Relaxed surfaces of Gd3NbO7 (Cmcm)

Miller indices refer to the conventional cell with roughly a = 7.5 Å, b = 10.6 Å, c = 7.6 Å. A slab's termination, or an adsorbate's site, needn't be the most stable one. Unless it was free, the lattice is the bulk crystal's, which may come from another functional.

A (011) slab (24 Gd, 8 Nb and 56 O atoms), relaxed in r2SCAN with the first 38 atoms held:
88
Lattice="7.4794 0 0 0 13.0348 0 0 0 26.9125" pbc="T T F"
O 3.74 4.24 11.217
O 0 10.822 11.171
O 1.459 7.724 11.35
O 6.02 7.724 11.35
Gd 2 9.93 11.807
Gd 5.479 9.93 11.807
Gd 0 0 11.916
Nb 3.74 0 11.916
Nb 0 6.517 11.916
Gd 3.74 6.517 11.916
Gd 2 3.105 12.026
Gd 5.479 3.105 12.026
O 1.459 5.311 12.483
O 6.02 5.311 12.483
O 3.74 8.794 12.616
O 0 2.212 12.662
O 2.28 12.105 12.871
O 5.199 12.105 12.871
O 3.74 1.649 13.063
O 0 7.062 13.85
O 1.459 9.641 14.041
O 6.02 9.641 14.041
O 3.74 6.499 14.251
O 0 12.952 14.297
O 2.28 3.4 14.43
O 5.199 3.4 14.43
Gd 1.739 5.606 14.887
Gd 5.74 5.606 14.887
Gd 0 2.194 14.996
Nb 3.74 2.194 14.996
Nb 0 8.711 14.996
Gd 3.74 8.711 14.996
Gd 1.739 11.816 15.106
Gd 5.74 11.816 15.106
O 2.28 0.987 15.563
O 5.199 0.987 15.563
O 0 4.471 15.695
O 3.74 10.924 15.741
O 7.46 2.555 7.718
O 1.542 5.245 7.977
O 5.94 5.289 8.025
O 5.194 11.94 8.03
O 3.693 2.214 8.301
O 3.089 9.244 8.347
O 2.229 11.939 8.447
O 0.146 8.706 8.454
Nb 0.019 4.252 8.624
Gd 5.683 1.316 8.709
Gd 1.725 1.311 8.808
Nb 3.77 10.905 8.78
Gd 1.768 7.32 8.934
Gd 7.225 10.926 8.878
Gd 3.948 4.338 8.982
Gd 5.837 7.496 9.082
O 7.392 0.107 9.548
O 5.394 9.776 9.531
O 3.799 6.604 9.652
O 5.951 3.35 9.788
O 1.295 3.344 9.887
O 0.004 5.994 10.013
O 3.629 11.266 10.746
O 5.143 0.88 10.915
O 2.247 0.899 10.986
O 5.986 7.812 15.927
O 1.403 7.831 15.997
O 7.369 10.48 16.166
O 3.744 2.717 16.9
O 5.035 5.367 17.025
O 2.212 5.361 17.124
O 0.059 2.107 17.261
O 3.653 8.604 17.365
O 1.654 11.97 17.381
Gd 2.097 1.215 17.831
Gd 0.208 4.373 17.93
Gd 5.508 1.391 17.978
Gd 3.485 10.82 18.035
Gd 5.464 7.4 18.104
Nb 0.03 10.841 18.133
Gd 1.944 7.395 18.203
Nb 3.759 4.459 18.289
O 3.886 0.005 18.459
O 5.969 9.807 18.465
O 7.433 6.497 18.612
O 6.829 12.502 18.565
O 2.2 3.422 18.888
O 5.282 3.466 18.936
O 1.454 9.806 18.883
O 3.72 6.156 19.195

A (110) slab (12 Gd, 4 Nb and 28 O atoms), relaxed in r2SCAN with the first 19 atoms held:
44
Lattice="6.4934 0 0 0 7.5624 0 0 0 27.6089" pbc="T T F"
Nb 4.34 0 11.856
Gd 0.863 1.891 11.858
Nb 4.34 3.781 11.856
Gd 1.323 5.672 11.854
O 3.785 5.672 12.246
O 6.252 4.02 12.294
O 6.252 7.324 12.294
O 4.108 0.238 13.804
O 4.108 3.543 13.804
O 1.12 1.891 14.125
O 1.184 5.672 14.079
Gd 3.326 5.672 14.698
Gd 0 0 14.913
Gd 0 3.781 14.913
Gd 3.167 1.891 15.129
O 5.309 1.891 15.748
O 5.374 5.672 15.702
O 2.385 4.02 16.022
O 2.385 7.324 16.022
O 6.459 0.025 7.87
O 3.239 5.686 7.996
O 3.27 1.836 8.196
Gd 5.396 5.769 8.543
Gd 2.04 7.526 8.747
Gd 5.307 1.605 8.968
Gd 2.437 3.767 9.04
O 0.849 2.129 9.617
O 0.951 5.518 9.633
O 4.61 3.976 9.882
O 4.645 7.232 9.957
O 2.424 0.242 11.343
O 2.446 3.53 11.439
O 4.855 1.869 11.473
O 0.093 3.784 17.197
O 2.884 1.844 17.495
O 0.27 0.281 17.692
Nb 2.252 7.545 17.838
Gd 5.657 5.684 17.944
Gd 5.376 2.109 17.965
Nb 2.135 3.789 18.025
O 1.608 5.709 18.387
O 4.023 4.071 18.482
O 3.972 7.211 18.508
O 1.183 2.846 19.242

A (001) slab (12 Gd, 4 Nb and 28 O atoms), relaxed in r2SCAN with the first 22 atoms held:
44
Lattice="6.4934 0 0 -2.1858 6.1144 0 0 0 28.8526" pbc="T T F"
O 5.374 0.789 11.471
Gd -0.863 3.055 11.471
O 1.6 3.448 11.471
O -1.001 5.28 11.471
Gd 1.14 5.899 11.471
O 2.385 1.109 13.123
O 4.066 3.495 13.123
Gd 0 0 13.362
Nb 2.154 3.057 13.362
O 0.241 2.619 13.6
O 1.922 5.006 13.6
Gd 3.167 0.216 15.252
O 5.309 0.834 15.252
O 2.708 2.667 15.252
Gd 5.171 3.059 15.252
O -1.066 5.326 15.252
O 0.241 2.619 16.905
O 1.922 5.006 16.905
Gd 0 0 17.143
Nb 2.154 3.057 17.143
O 2.385 1.109 17.381
O 4.066 3.495 17.381
O 2.726 2.655 7.675
O 5.194 0.915 7.758
O -0.93 5.23 7.831
Gd 3.093 0.319 7.895
Gd 5.049 3.095 7.896
O 0.212 2.615 9.339
O 1.915 5.035 9.338
Gd 6.463 0.024 9.536
Nb 2.114 3.086 9.463
O 2.367 1.13 9.829
O 4.04 3.506 9.83
O 5.606 0.712 19.031
Gd 1.223 5.919 18.996
O 1.456 3.476 19.058
Gd -1.062 2.999 19.152
O -0.909 5.265 19.179
O 3.422 1.925 19.739
Nb 2.428 3.142 20.757
Gd 4.332 5.957 20.862
O 2.157 5.09 20.978
O 4.329 3.749 21.156
O 1.203 1.951 21.501

A (011) slab (36 Gd, 12 Nb and 84 O atoms), relaxed in r2SCAN with the first 44 atoms held:
132
Lattice="7.4794 0 0 0 13.0348 0 0 0 33.072" pbc="T T F"
O 0 7.062 13.85
O 1.459 9.641 14.041
O 6.02 9.641 14.041
O 3.74 6.499 14.251
O 0 12.952 14.297
O 2.28 3.4 14.43
O 5.199 3.4 14.43
Gd 1.739 5.606 14.887
Gd 5.74 5.606 14.887
Gd 0 2.194 14.996
Nb 3.74 2.194 14.996
Nb 0 8.711 14.996
Gd 3.74 8.711 14.996
Gd 1.739 11.816 15.106
Gd 5.74 11.816 15.106
O 2.28 0.987 15.563
O 5.199 0.987 15.563
O 0 4.471 15.695
O 3.74 10.924 15.741
O 1.459 7.781 15.951
O 6.02 7.781 15.951
O 0 10.36 16.143
O 3.74 2.738 16.929
O 2.28 5.317 17.121
O 5.199 5.317 17.121
O 0 2.175 17.331
O 3.74 8.628 17.377
O 1.459 12.111 17.509
O 6.02 12.111 17.509
Gd 2 1.283 17.966
Gd 5.479 1.283 17.966
Gd 0 4.388 18.076
Nb 3.74 4.388 18.076
Nb 0 10.905 18.076
Gd 3.74 10.905 18.076
Gd 2 7.492 18.186
Gd 5.479 7.492 18.186
O 1.459 9.699 18.643
O 6.02 9.699 18.643
O 3.74 0.147 18.775
O 0 6.6 18.821
O 2.28 3.458 19.031
O 5.199 3.458 19.031
O 3.74 6.037 19.222
O 7.477 2.572 7.682
O 1.551 5.268 7.954
O 5.956 5.303 8.003
O 5.171 11.966 8.038
O 3.154 9.258 8.234
O 3.676 2.253 8.282
O 0.151 8.744 8.427
O 2.209 11.944 8.45
Nb 0.03 4.27 8.567
Gd 5.661 1.324 8.656
Gd 1.719 1.333 8.807
Nb 3.759 10.915 8.778
Gd 1.822 7.397 8.86
Gd 7.233 10.961 8.887
Gd 3.965 4.37 8.99
Gd 5.845 7.556 9.09
O 7.371 0.155 9.542
O 3.832 6.627 9.635
O 5.393 9.8 9.551
O 5.955 3.353 9.759
O 1.283 3.384 9.88
O 0.007 6.007 9.974
O 3.572 11.24 10.749
O 5 0.888 10.814
O 2.163 0.937 11.01
O 0.04 10.858 11.136
O 3.753 4.27 11.241
O 1.592 7.756 11.185
O 6.107 7.781 11.388
Nb 7.475 6.452 11.83
Gd 5.469 9.963 11.824
Gd 0.178 0.014 11.907
Gd 3.57 6.582 11.91
Gd 1.943 9.894 11.91
Nb 3.715 13.023 11.899
Gd 5.493 3.064 11.963
Gd 1.963 3.153 12.002
O 6.169 5.224 12.451
O 1.558 5.407 12.485
O 3.738 8.814 12.643
O 7.467 2.207 12.674
O 2.211 12.097 12.855
O 5.116 12.099 12.858
O 3.744 1.607 13.052
O 0.004 11.491 20.02
O 1.377 1 20.214
O 5.951 1.002 20.217
O 7.477 4.285 20.429
O 3.727 10.891 20.398
O 5.298 7.692 20.587
O 2.429 7.875 20.621
Gd 5.703 9.945 21.071
Gd 1.754 10.035 21.109
Gd 3.917 0.05 21.165
Nb 7.455 0.076 21.173
Gd 1.73 3.135 21.248
Gd 5.683 3.205 21.162
Gd 7.309 6.516 21.162
Nb 3.736 6.647 21.242
O 2.367 5.318 21.684
O 0.013 8.829 21.831
O 3.78 2.24 21.936
O 5.331 5.343 21.887
O 5.903 12.161 22.062
O 7.311 1.859 22.323
O 1.26 12.211 22.258
O 3.747 7.091 23.098
O 5.022 9.714 23.192
O 2.215 9.745 23.314
O 0.092 6.472 23.437
O 1.653 3.299 23.521
O 3.631 12.943 23.531
Gd 2.106 5.543 23.982
Gd 0.226 8.729 24.082
Gd 3.494 2.137 24.185
Gd 5.562 5.701 24.212
Nb 0.02 2.184 24.294
Gd 5.458 11.766 24.265
Gd 1.921 11.775 24.416
Nb 3.77 8.828 24.505
O 5.949 1.155 24.623
O 3.89 4.355 24.645
O 6.894 3.841 24.838
O 7.416 10.846 24.79
O 1.431 1.132 25.034
O 2.216 7.796 25.069
O 5.29 7.831 25.118
O 3.738 10.527 25.39

A (011) slab (36 Gd, 12 Nb and 84 O atoms), relaxed in r2SCAN+rVV10 with the first 44 atoms held:
132
Lattice="7.451 0 0 0 13.001 0 0 0 33.0227" pbc="T T F"
O 0 7.04 13.835
O 1.459 9.617 14.022
O 5.992 9.617 14.022
O 3.726 6.481 14.233
O 0 12.923 14.275
O 2.267 3.393 14.41
O 5.184 3.393 14.41
Gd 1.732 5.595 14.865
Gd 5.719 5.595 14.865
Gd 0 2.189 14.975
Nb 3.726 2.189 14.975
Nb 0 8.69 14.975
Gd 3.726 8.69 14.975
Gd 1.732 11.785 15.086
Gd 5.719 11.785 15.086
O 2.267 0.986 15.54
O 5.184 0.986 15.54
O 0 4.457 15.676
O 3.726 10.899 15.717
O 1.459 7.763 15.929
O 5.992 7.763 15.929
O 0 10.34 16.116
O 3.726 2.729 16.907
O 2.267 5.306 17.094
O 5.184 5.306 17.094
O 0 2.17 17.305
O 3.726 8.612 17.347
O 1.459 12.083 17.482
O 5.992 12.083 17.482
Gd 1.993 1.284 17.937
Gd 5.458 1.284 17.937
Gd 0 4.379 18.047
Nb 3.726 4.379 18.047
Nb 0 10.879 18.047
Gd 3.726 10.879 18.047
Gd 1.993 7.474 18.158
Gd 5.458 7.474 18.158
O 1.459 9.676 18.612
O 5.992 9.676 18.612
O 3.726 0.146 18.748
O 0 6.588 18.79
O 2.267 3.452 19.001
O 5.184 3.452 19.001
O 3.726 6.029 19.188
O 7.446 2.558 7.676
O 1.567 5.244 7.962
O 5.929 5.293 7.989
O 5.147 11.94 8.028
O 3.157 9.217 8.22
O 3.656 2.243 8.271
O 0.154 8.725 8.421
O 2.18 11.891 8.456
Gd 5.636 1.322 8.649
Nb 0.023 4.257 8.563
Gd 1.707 1.322 8.803
Nb 3.749 10.877 8.769
Gd 1.816 7.372 8.859
Gd 7.22 10.939 8.877
Gd 3.921 4.36 8.979
Gd 5.818 7.538 9.076
O 7.335 0.154 9.541
O 5.373 9.778 9.542
O 3.819 6.609 9.633
O 5.935 3.353 9.749
O 1.281 3.37 9.872
O 0.005 5.988 9.96
O 3.562 11.21 10.741
O 4.988 0.896 10.806
O 2.152 0.929 10.999
O 0.042 10.828 11.124
O 3.732 4.259 11.224
O 1.581 7.733 11.179
O 6.077 7.762 11.372
Nb 7.45 6.436 11.816
Gd 5.45 9.94 11.81
Gd 0.151 0.012 11.9
Gd 5.469 3.059 11.949
Gd 3.582 6.558 11.901
Gd 1.938 9.868 11.894
Nb 3.699 12.987 11.883
Gd 1.955 3.137 11.993
O 6.118 5.225 12.435
O 1.548 5.386 12.472
O 3.726 8.787 12.628
O 7.435 2.203 12.659
O 2.208 12.063 12.845
O 5.121 12.076 12.834
O 3.727 1.608 13.034
O 0.001 11.461 19.989
O 1.395 0.993 20.188
O 5.934 1.005 20.177
O 0 4.282 20.394
O 3.709 10.866 20.364
O 5.274 7.683 20.551
O 2.393 7.844 20.587
Gd 5.681 9.932 21.03
Gd 3.876 0.056 21.123
Nb 7.425 0.082 21.14
Gd 5.663 3.201 21.129
Gd 7.307 6.511 21.121
Gd 1.744 10.01 21.073
Gd 1.725 3.129 21.213
Nb 3.724 6.632 21.207
O 2.351 5.307 21.65
O 5.307 5.336 21.844
O 0.007 8.81 21.798
O 3.768 2.241 21.899
O 5.878 12.14 22.024
O 1.262 12.173 22.217
O 7.287 1.859 22.282
O 3.73 7.081 23.063
O 5.007 9.699 23.15
O 2.209 9.716 23.274
O 0.094 6.46 23.39
O 1.647 3.291 23.481
O 3.61 12.915 23.482
Gd 2.092 5.531 23.947
Gd 0.196 8.709 24.044
Gd 3.495 2.13 24.145
Gd 5.541 5.697 24.163
Gd 5.433 11.747 24.22
Nb 0.024 2.191 24.253
Gd 1.911 11.747 24.374
Nb 3.749 8.812 24.46
O 5.905 1.178 24.566
O 3.88 4.344 24.601
O 6.882 3.852 24.803
O 7.381 10.826 24.751
O 1.421 1.128 24.995
O 2.204 7.775 25.034
O 5.293 7.825 25.061
O 3.72 10.51 25.347
